Relaxed structures from a DFT study of CH4 adsorbed on Al-terminated θ-CuAl2(001) precovered with 4.1 CH3 per nm²

They can include metastable forms and reference structures, such as a clean host or a free molecule. Learned potentials proposed many of the starting structures, and made any amorphous part.

A slab (Al64C7Cu24H22), relaxed in rev-vdW-DF2 with the first 48 atoms held:
117
Lattice="12.0884 0 0 0 12.0884 0 0 0 25" pbc="T T F"
Al 3.979 0.957 6
Al 10.023 0.957 6
Al 0.957 2.065 6
Al 7.001 2.065 6
Al 5.088 3.979 6
Al 11.132 3.979 6
Al 2.065 5.088 6
Al 8.11 5.088 6
Al 3.979 7.001 6
Al 10.023 7.001 6
Al 0.957 8.11 6
Al 7.001 8.11 6
Al 5.088 10.023 6
Al 11.132 10.023 6
Al 2.065 11.132 6
Al 8.11 11.132 6
Cu 0 0 7.218
Cu 6.044 0 7.218
Cu 3.022 3.022 7.218
Cu 9.066 3.022 7.218
Cu 0 6.044 7.218
Cu 6.044 6.044 7.218
Cu 3.022 9.066 7.218
Cu 9.066 9.066 7.218
Al 2.065 0.957 8.435
Al 8.11 0.957 8.435
Al 5.088 2.065 8.435
Al 11.132 2.065 8.435
Al 0.957 3.979 8.435
Al 7.001 3.979 8.435
Al 3.979 5.088 8.435
Al 10.023 5.088 8.435
Al 2.065 7.001 8.435
Al 8.11 7.001 8.435
Al 5.088 8.11 8.435
Al 11.132 8.11 8.435
Al 0.957 10.023 8.435
Al 7.001 10.023 8.435
Al 3.979 11.132 8.435
Al 10.023 11.132 8.435
Cu 0 0 9.653
Cu 6.044 0 9.653
Cu 3.022 3.022 9.653
Cu 9.066 3.022 9.653
Cu 0 6.044 9.653
Cu 6.044 6.044 9.653
Cu 3.022 9.066 9.653
Cu 9.066 9.066 9.653
Al 8.168 5.142 10.721
Al 3.969 0.933 10.785
Al 9.961 0.91 10.752
Al 0.919 2.106 10.787
Al 5.089 3.995 10.814
Al 0.982 8.056 10.822
Al 7.004 8.12 10.82
Al 5.099 10.018 10.771
Al 11.141 9.973 10.766
Al 2.074 11.123 10.813
Al 7.035 2.05 10.877
Al 11.085 4.039 10.921
Al 2.084 5.123 10.872
Al 3.956 6.996 10.885
Al 10.078 7.039 10.868
Al 8.076 11.085 10.878
Cu 3.05 3.05 12.129
Cu 9.077 3.013 12.117
Cu 5.99 6.083 12.146
Cu 2.987 9.05 12.131
Cu 9.073 9.061 12.144
Cu 0 12.067 12.089
Cu 12.062 6.047 12.217
Cu 6.125 12.068 12.166
Al 5.173 2.06 13.011
Al 7.082 4.03 13.044
Al 8.269 6.786 12.977
Al 5.259 8.357 13.008
Al 0.703 9.908 12.976
Al 9.886 11.312 12.996
Al 2.118 0.899 13.073
Al 11.115 1.998 13.079
Al 0.902 3.846 13.052
Al 4.006 11.134 13.111
Al 4.438 4.641 13.538
Al 1.606 7.422 13.504
Al 8.019 1.162 13.571
Al 10.153 4.848 13.59
Al 10.847 7.948 13.593
Al 7.224 10.197 13.568
C 2.03 7.304 15.439
C 7.754 1.573 15.517
C 4.128 4.722 15.498
C 10.369 4.506 15.551
H 3.11 7.381 15.626
C 10.564 8.017 15.572
C 7.395 10.205 15.559
H 7.761 2.655 15.725
H 3.069 4.567 15.75
H 10.248 3.441 15.801
H 6.805 1.161 15.893
H 4.707 3.9 15.95
H 11.361 4.826 15.907
H 1.657 6.386 15.915
H 7.093 6.424 15.946
H 9.529 7.784 15.86
H 1.542 8.164 15.923
H 10.786 9.043 15.911
H 7.389 9.159 15.905
H 8.307 10.686 15.941
H 4.463 5.662 15.954
H 6.524 10.711 16.005
H 8.57 1.115 16.099
H 9.611 5.075 16.111
H 11.234 7.33 16.108
C 7.079 6.312 17.04
H 6.986 5.248 17.293
H 8.008 6.712 17.462
H 6.223 6.862 17.451

A slab (Al64C7Cu24H22), relaxed in rev-vdW-DF2 with the first 48 atoms held:
117
Lattice="12.0884 0 0 0 12.0884 0 0 0 25" pbc="T T F"
Al 3.979 0.957 6
Al 10.023 0.957 6
Al 0.957 2.065 6
Al 7.001 2.065 6
Al 5.088 3.979 6
Al 11.132 3.979 6
Al 2.065 5.088 6
Al 8.11 5.088 6
Al 3.979 7.001 6
Al 10.023 7.001 6
Al 0.957 8.11 6
Al 7.001 8.11 6
Al 5.088 10.023 6
Al 11.132 10.023 6
Al 2.065 11.132 6
Al 8.11 11.132 6
Cu 0 0 7.218
Cu 6.044 0 7.218
Cu 3.022 3.022 7.218
Cu 9.066 3.022 7.218
Cu 0 6.044 7.218
Cu 6.044 6.044 7.218
Cu 3.022 9.066 7.218
Cu 9.066 9.066 7.218
Al 2.065 0.957 8.435
Al 8.11 0.957 8.435
Al 5.088 2.065 8.435
Al 11.132 2.065 8.435
Al 0.957 3.979 8.435
Al 7.001 3.979 8.435
Al 3.979 5.088 8.435
Al 10.023 5.088 8.435
Al 2.065 7.001 8.435
Al 8.11 7.001 8.435
Al 5.088 8.11 8.435
Al 11.132 8.11 8.435
Al 0.957 10.023 8.435
Al 7.001 10.023 8.435
Al 3.979 11.132 8.435
Al 10.023 11.132 8.435
Cu 0 0 9.653
Cu 6.044 0 9.653
Cu 3.022 3.022 9.653
Cu 9.066 3.022 9.653
Cu 0 6.044 9.653
Cu 6.044 6.044 9.653
Cu 3.022 9.066 9.653
Cu 9.066 9.066 9.653
Al 3.95 0.936 10.831
Al 10.017 0.927 10.763
Al 6.982 2.079 10.831
Al 11.154 3.963 10.829
Al 2.095 5.108 10.827
Al 8.115 5.117 10.757
Al 3.94 6.973 10.817
Al 10 6.986 10.758
Al 0.969 8.107 10.83
Al 5.074 10.024 10.83
Al 8.131 11.148 10.764
Al 2.105 11.159 10.818
Al 1.003 2.03 10.858
Al 5.044 4.013 10.858
Al 7.024 8.084 10.894
Al 11.108 10.049 10.895
Cu 9.068 3.024 12.092
Cu 0.018 6.061 12.128
Cu 3.021 9.064 12.145
Cu 9.065 9.068 12.134
Cu 6.024 12.071 12.128
Cu 0.007 0.01 12.151
Cu 3.025 3.021 12.167
Cu 6.039 6.035 12.15
Al 8.317 0.77 13.001
Al 5.199 2.066 13.033
Al 0.852 3.98 13.027
Al 9.808 5.284 12.987
Al 5.152 8.118 13.006
Al 0.891 10.013 13.007
Al 11.06 2.078 13.085
Al 7.077 3.969 13.088
Al 11.074 8.103 13.065
Al 7.053 10.027 13.066
Al 1.606 1.398 13.542
Al 4.435 4.653 13.536
Al 1.618 7.434 13.527
Al 4.419 10.697 13.522
Al 7.95 7.178 13.572
Al 10.181 10.958 13.568
C 1.876 1.247 15.505
C 4.161 4.814 15.497
C 1.912 7.307 15.49
C 7.713 7.404 15.547
C 10.414 10.728 15.542
C 4.131 10.832 15.484
H 2.937 1.269 15.79
H 3.101 4.765 15.781
H 2.974 7.383 15.763
H 6.986 8.176 15.84
H 11.138 9.953 15.838
H 3.068 10.809 15.763
H 1.421 0.336 15.921
H 4.591 5.739 15.907
H 1.506 6.381 15.922
H 4.617 9.957 15.945
H 4.584 11.738 15.914
H 1.385 2.116 15.97
H 4.676 3.961 15.967
H 11.361 4.246 15.995
H 7.387 6.445 15.982
H 8.684 7.664 16.001
H 1.386 8.157 15.954
H 9.44 10.473 15.992
H 10.743 11.686 15.979
H 10.989 5.979 16.263
H 9.783 4.728 16.696
C 10.854 4.963 16.655
H 11.283 4.899 17.663

A slab (Al64C7Cu24H22), relaxed in rev-vdW-DF2 with the first 48 atoms held:
117
Lattice="12.0884 0 0 0 12.0884 0 0 0 25" pbc="T T F"
Al 3.979 0.957 6
Al 10.023 0.957 6
Al 0.957 2.065 6
Al 7.001 2.065 6
Al 5.088 3.979 6
Al 11.132 3.979 6
Al 2.065 5.088 6
Al 8.11 5.088 6
Al 3.979 7.001 6
Al 10.023 7.001 6
Al 0.957 8.11 6
Al 7.001 8.11 6
Al 5.088 10.023 6
Al 11.132 10.023 6
Al 2.065 11.132 6
Al 8.11 11.132 6
Cu 0 0 7.218
Cu 6.044 0 7.218
Cu 3.022 3.022 7.218
Cu 9.066 3.022 7.218
Cu 0 6.044 7.218
Cu 6.044 6.044 7.218
Cu 3.022 9.066 7.218
Cu 9.066 9.066 7.218
Al 2.065 0.957 8.435
Al 8.11 0.957 8.435
Al 5.088 2.065 8.435
Al 11.132 2.065 8.435
Al 0.957 3.979 8.435
Al 7.001 3.979 8.435
Al 3.979 5.088 8.435
Al 10.023 5.088 8.435
Al 2.065 7.001 8.435
Al 8.11 7.001 8.435
Al 5.088 8.11 8.435
Al 11.132 8.11 8.435
Al 0.957 10.023 8.435
Al 7.001 10.023 8.435
Al 3.979 11.132 8.435
Al 10.023 11.132 8.435
Cu 0 0 9.653
Cu 6.044 0 9.653
Cu 3.022 3.022 9.653
Cu 9.066 3.022 9.653
Cu 0 6.044 9.653
Cu 6.044 6.044 9.653
Cu 3.022 9.066 9.653
Cu 9.066 9.066 9.653
Al 9.957 0.909 10.741
Al 8.167 5.131 10.736
Al 3.968 0.952 10.779
Al 5.099 3.967 10.824
Al 2.066 5.12 10.766
Al 3.962 7.03 10.806
Al 6.989 8.146 10.794
Al 11.149 9.98 10.792
Al 5.076 10.059 10.823
Al 2.061 11.145 10.801
Al 7.033 2.032 10.895
Al 0.955 2.059 10.858
Al 11.109 4.013 10.889
Al 10.072 7.048 10.873
Al 0.985 8.065 10.871
Al 8.052 11.086 10.87
Cu 3.004 3.013 12.132
Cu 9.056 3.034 12.126
Cu 6.007 6.09 12.114
Cu 3.005 9.081 12.147
Cu 9.064 9.066 12.142
Cu 0.02 12.077 12.127
Cu 12.053 6.087 12.212
Cu 6.081 12.083 12.188
Al 11.124 2.058 13.03
Al 3.747 5.304 13.004
Al 8.253 6.788 12.979
Al 5.263 8.346 13.017
Al 0.755 9.871 13.009
Al 9.866 11.327 12.994
Al 3.782 11.353 13.034
Al 5.091 2.119 13.088
Al 0.93 3.969 13.055
Al 6.965 4.015 13.056
Al 1.858 1.166 13.591
Al 7.962 1.192 13.586
Al 10.167 4.86 13.591
Al 1.845 7.239 13.592
Al 10.886 7.963 13.586
Al 7.228 10.205 13.577
C 7.812 1.557 15.548
C 1.66 1.293 15.574
C 10.354 4.522 15.556
H 6.153 6.498 15.643
C 1.927 7.394 15.582
C 10.522 8.015 15.553
C 7.344 10.197 15.57
H 7.832 2.634 15.774
H 10.27 3.453 15.802
H 9.482 7.753 15.799
H 0.839 1.943 15.912
H 11.324 4.883 15.935
H 2.989 7.481 15.869
H 10.7 9.045 15.904
H 7.356 9.148 15.908
H 1.489 0.283 15.982
H 6.883 1.139 15.965
H 2.599 1.674 16.009
H 1.388 8.259 15.993
H 6.446 10.675 15.994
H 8.231 10.7 15.981
H 8.657 1.086 16.077
H 9.561 5.059 16.102
H 1.529 6.48 16.053
H 11.188 7.345 16.114
H 6.341 4.971 16.562
C 6.367 6.067 16.63
H 7.362 6.39 16.964
H 5.612 6.407 17.349

A slab (Al64C7Cu24H22), relaxed in rev-vdW-DF2 with the first 48 atoms held:
117
Lattice="12.0884 0 0 0 12.0884 0 0 0 25" pbc="T T F"
Al 3.979 0.957 6
Al 10.023 0.957 6
Al 0.957 2.065 6
Al 7.001 2.065 6
Al 5.088 3.979 6
Al 11.132 3.979 6
Al 2.065 5.088 6
Al 8.11 5.088 6
Al 3.979 7.001 6
Al 10.023 7.001 6
Al 0.957 8.11 6
Al 7.001 8.11 6
Al 5.088 10.023 6
Al 11.132 10.023 6
Al 2.065 11.132 6
Al 8.11 11.132 6
Cu 0 0 7.218
Cu 6.044 0 7.218
Cu 3.022 3.022 7.218
Cu 9.066 3.022 7.218
Cu 0 6.044 7.218
Cu 6.044 6.044 7.218
Cu 3.022 9.066 7.218
Cu 9.066 9.066 7.218
Al 2.065 0.957 8.435
Al 8.11 0.957 8.435
Al 5.088 2.065 8.435
Al 11.132 2.065 8.435
Al 0.957 3.979 8.435
Al 7.001 3.979 8.435
Al 3.979 5.088 8.435
Al 10.023 5.088 8.435
Al 2.065 7.001 8.435
Al 8.11 7.001 8.435
Al 5.088 8.11 8.435
Al 11.132 8.11 8.435
Al 0.957 10.023 8.435
Al 7.001 10.023 8.435
Al 3.979 11.132 8.435
Al 10.023 11.132 8.435
Cu 0 0 9.653
Cu 6.044 0 9.653
Cu 3.022 3.022 9.653
Cu 9.066 3.022 9.653
Cu 0 6.044 9.653
Cu 6.044 6.044 9.653
Cu 3.022 9.066 9.653
Cu 9.066 9.066 9.653
Al 9.974 0.921 10.739
Al 3.958 0.928 10.823
Al 1 2.037 10.847
Al 11.16 3.95 10.801
Al 5.068 3.971 10.82
Al 2.109 5.122 10.833
Al 8.121 5.125 10.777
Al 10.012 7.005 10.796
Al 1.01 8.091 10.844
Al 6.959 8.168 10.753
Al 11.155 10.018 10.816
Al 5.04 10.074 10.849
Al 2.108 11.158 10.812
Al 7.019 2.017 10.894
Al 3.958 6.999 10.87
Al 8.07 11.127 10.862
Cu 0.043 0.035 12.124
Cu 9.046 3.024 12.1
Cu 5.997 6.029 12.124
Cu 0.024 6.09 12.138
Cu 9.033 9.126 12.106
Cu 3 3.017 12.153
Cu 3.043 9.078 12.154
Cu 6.084 12.043 12.207
Al 5.133 2.051 13.018
Al 0.822 3.982 13.01
Al 7.01 3.96 13.029
Al 5.34 8.216 12.986
Al 0.887 10.052 13.028
Al 9.88 11.368 12.978
Al 11.025 2.064 13.085
Al 9.954 5.155 13.056
Al 8.117 7.031 13.076
Al 11.073 8.188 13.068
Al 4.385 4.652 13.506
Al 1.627 7.458 13.525
Al 4.45 10.69 13.526
Al 8.002 1.175 13.58
Al 1.587 1.422 13.555
Al 7.278 10.153 13.596
C 1.861 1.301 15.52
C 7.762 1.58 15.531
C 4.133 4.807 15.471
C 1.93 7.332 15.484
C 4.068 10.842 15.471
C 7.638 10.145 15.567
H 2.996 7.372 15.747
H 2.991 10.833 15.689
H 2.923 1.318 15.801
H 7.923 2.648 15.75
H 3.077 4.762 15.772
H 8.694 10.342 15.808
H 6.757 1.311 15.895
H 4.652 3.949 15.929
H 4.574 5.728 15.88
H 1.494 6.424 15.924
H 1.438 8.204 15.944
H 4.507 11.743 15.924
H 1.401 0.4 15.953
H 1.377 2.18 15.974
H 7.382 9.143 15.952
H 4.518 9.963 15.96
H 8.495 1 16.114
H 7.021 10.877 16.108
H 10.466 5.163 16.232
H 10.534 3.378 16.399
H 12.041 4.345 16.48
C 10.973 4.327 16.733
H 10.852 4.426 17.818

A slab (Al64C7Cu24H22), relaxed in rev-vdW-DF2 with the first 48 atoms held:
117
Lattice="12.0884 0 0 0 12.0884 0 0 0 25" pbc="T T F"
Al 3.979 0.957 6
Al 10.023 0.957 6
Al 0.957 2.065 6
Al 7.001 2.065 6
Al 5.088 3.979 6
Al 11.132 3.979 6
Al 2.065 5.088 6
Al 8.11 5.088 6
Al 3.979 7.001 6
Al 10.023 7.001 6
Al 0.957 8.11 6
Al 7.001 8.11 6
Al 5.088 10.023 6
Al 11.132 10.023 6
Al 2.065 11.132 6
Al 8.11 11.132 6
Cu 0 0 7.218
Cu 6.044 0 7.218
Cu 3.022 3.022 7.218
Cu 9.066 3.022 7.218
Cu 0 6.044 7.218
Cu 6.044 6.044 7.218
Cu 3.022 9.066 7.218
Cu 9.066 9.066 7.218
Al 2.065 0.957 8.435
Al 8.11 0.957 8.435
Al 5.088 2.065 8.435
Al 11.132 2.065 8.435
Al 0.957 3.979 8.435
Al 7.001 3.979 8.435
Al 3.979 5.088 8.435
Al 10.023 5.088 8.435
Al 2.065 7.001 8.435
Al 8.11 7.001 8.435
Al 5.088 8.11 8.435
Al 11.132 8.11 8.435
Al 0.957 10.023 8.435
Al 7.001 10.023 8.435
Al 3.979 11.132 8.435
Al 10.023 11.132 8.435
Cu 0 0 9.653
Cu 6.044 0 9.653
Cu 3.022 3.022 9.653
Cu 9.066 3.022 9.653
Cu 0 6.044 9.653
Cu 6.044 6.044 9.653
Cu 3.022 9.066 9.653
Cu 9.066 9.066 9.653
Al 3.939 0.94 10.741
Al 8.156 5.125 10.729
Al 9.985 0.931 10.768
Al 5.066 3.993 10.833
Al 2.084 5.125 10.848
Al 0.986 8.07 10.836
Al 6.99 8.112 10.834
Al 11.144 9.982 10.797
Al 2.053 11.136 10.789
Al 8.107 11.132 10.777
Al 0.964 2.061 10.866
Al 7.013 2.058 10.878
Al 11.105 4.016 10.896
Al 3.944 6.992 10.859
Al 10.069 7.02 10.85
Al 5.067 10.039 10.854
Cu 6.07 -0.001 12.125
Cu 12.082 0.002 12.123
Cu 3.014 3.029 12.145
Cu 9.06 3.004 12.127
Cu 5.978 6.049 12.15
Cu 9.094 9.032 12.116
Cu 2.996 9.076 12.148
Cu 12.062 6.074 12.209
Al 5.105 2.02 13.037
Al 0.894 3.923 13.028
Al 7.044 3.978 13.046
Al 8.273 6.756 12.97
Al 0.739 9.951 13.003
Al 9.822 11.279 13.009
Al 3.758 11.377 13.008
Al 11.112 2.048 13.051
Al 5.164 8.226 13.077
Al 7.052 10.043 13.136
Al 1.603 7.456 13.522
Al 7.953 1.108 13.565
Al 1.836 1.169 13.59
Al 4.418 4.612 13.554
Al 10.172 4.838 13.599
Al 10.864 7.976 13.576
C 7.717 1.373 15.534
C 4.101 4.702 15.513
C 1.975 7.286 15.465
C 10.53 8.053 15.547
C 1.671 1.305 15.576
C 10.352 4.506 15.566
H 3.05 7.339 15.688
H 7.306 2.353 15.821
H 10.126 3.458 15.819
H 3.039 4.568 15.764
H 9.469 7.91 15.796
H 7.045 0.593 15.932
H 0.87 1.974 15.924
H 11.367 4.73 15.93
H 1.573 6.361 15.904
H 10.831 9.054 15.902
H 1.484 0.3 15.991
H 8.694 1.256 16.033
H 2.625 1.666 15.995
H 4.663 3.874 15.975
H 4.451 5.64 15.963
H 1.485 8.139 15.961
H 9.648 5.148 16.117
H 11.119 7.308 16.102
H 6.712 7.448 16.113
H 7.159 5.755 16.502
C 6.953 6.747 16.925
H 7.835 7.107 17.468
H 6.101 6.679 17.613

A slab (Al64C6Cu24H18), relaxed in rev-vdW-DF2 with the first 48 atoms held:
112
Lattice="12.0884 0 0 0 12.0884 0 0 0 25" pbc="T T F"
Al 3.979 0.957 6
Al 10.023 0.957 6
Al 0.957 2.065 6
Al 7.001 2.065 6
Al 5.088 3.979 6
Al 11.132 3.979 6
Al 2.065 5.088 6
Al 8.11 5.088 6
Al 3.979 7.001 6
Al 10.023 7.001 6
Al 0.957 8.11 6
Al 7.001 8.11 6
Al 5.088 10.023 6
Al 11.132 10.023 6
Al 2.065 11.132 6
Al 8.11 11.132 6
Cu 0 0 7.218
Cu 6.044 0 7.218
Cu 3.022 3.022 7.218
Cu 9.066 3.022 7.218
Cu 0 6.044 7.218
Cu 6.044 6.044 7.218
Cu 3.022 9.066 7.218
Cu 9.066 9.066 7.218
Al 2.065 0.957 8.435
Al 8.11 0.957 8.435
Al 5.088 2.065 8.435
Al 11.132 2.065 8.435
Al 0.957 3.979 8.435
Al 7.001 3.979 8.435
Al 3.979 5.088 8.435
Al 10.023 5.088 8.435
Al 2.065 7.001 8.435
Al 8.11 7.001 8.435
Al 5.088 8.11 8.435
Al 11.132 8.11 8.435
Al 0.957 10.023 8.435
Al 7.001 10.023 8.435
Al 3.979 11.132 8.435
Al 10.023 11.132 8.435
Cu 0 0 9.653
Cu 6.044 0 9.653
Cu 3.022 3.022 9.653
Cu 9.066 3.022 9.653
Cu 0 6.044 9.653
Cu 6.044 6.044 9.653
Cu 3.022 9.066 9.653
Cu 9.066 9.066 9.653
Al 3.95 0.936 10.83
Al 10.017 0.928 10.763
Al 6.981 2.079 10.831
Al 11.151 3.966 10.831
Al 2.094 5.108 10.83
Al 8.116 5.117 10.763
Al 3.94 6.973 10.818
Al 10.001 6.985 10.763
Al 0.97 8.109 10.83
Al 5.074 10.024 10.83
Al 8.132 11.148 10.763
Al 2.104 11.16 10.817
Al 1 2.032 10.857
Al 5.043 4.012 10.857
Al 7.024 8.084 10.894
Al 11.108 10.05 10.894
Cu 9.066 3.022 12.092
Cu 6.04 6.034 12.15
Cu 0.021 6.064 12.128
Cu 3.022 9.066 12.145
Cu 9.066 9.066 12.133
Cu 6.023 12.07 12.129
Cu 0.005 0.012 12.15
Cu 3.021 3.022 12.166
Al 8.316 0.768 13
Al 5.195 2.065 13.032
Al 0.848 3.981 13.032
Al 9.816 5.276 13
Al 5.152 8.117 13.007
Al 0.892 10.017 13.006
Al 11.058 2.079 13.087
Al 7.073 3.966 13.087
Al 11.079 8.107 13.064
Al 7.054 10.026 13.064
Al 1.609 1.394 13.536
Al 4.432 4.654 13.533
Al 1.623 7.439 13.526
Al 4.421 10.696 13.525
Al 7.952 7.176 13.569
Al 10.181 10.957 13.568
C 1.883 1.238 15.498
C 4.149 4.811 15.493
C 1.902 7.313 15.49
C 7.72 7.402 15.543
C 10.412 10.727 15.542
C 4.137 10.823 15.489
H 2.944 1.26 15.781
H 3.087 4.791 15.772
H 2.962 7.33 15.776
H 7.045 8.219 15.841
H 11.138 9.955 15.838
H 3.076 10.798 15.77
H 1.429 0.327 15.914
H 4.604 5.722 15.911
H 1.439 6.412 15.921
H 1.418 8.193 15.944
H 4.625 9.947 15.945
H 4.591 11.727 15.921
H 1.392 2.107 15.964
H 4.637 3.942 15.962
H 7.329 6.464 15.97
H 8.706 7.593 15.999
H 9.438 10.467 15.989
H 10.735 11.686 15.981
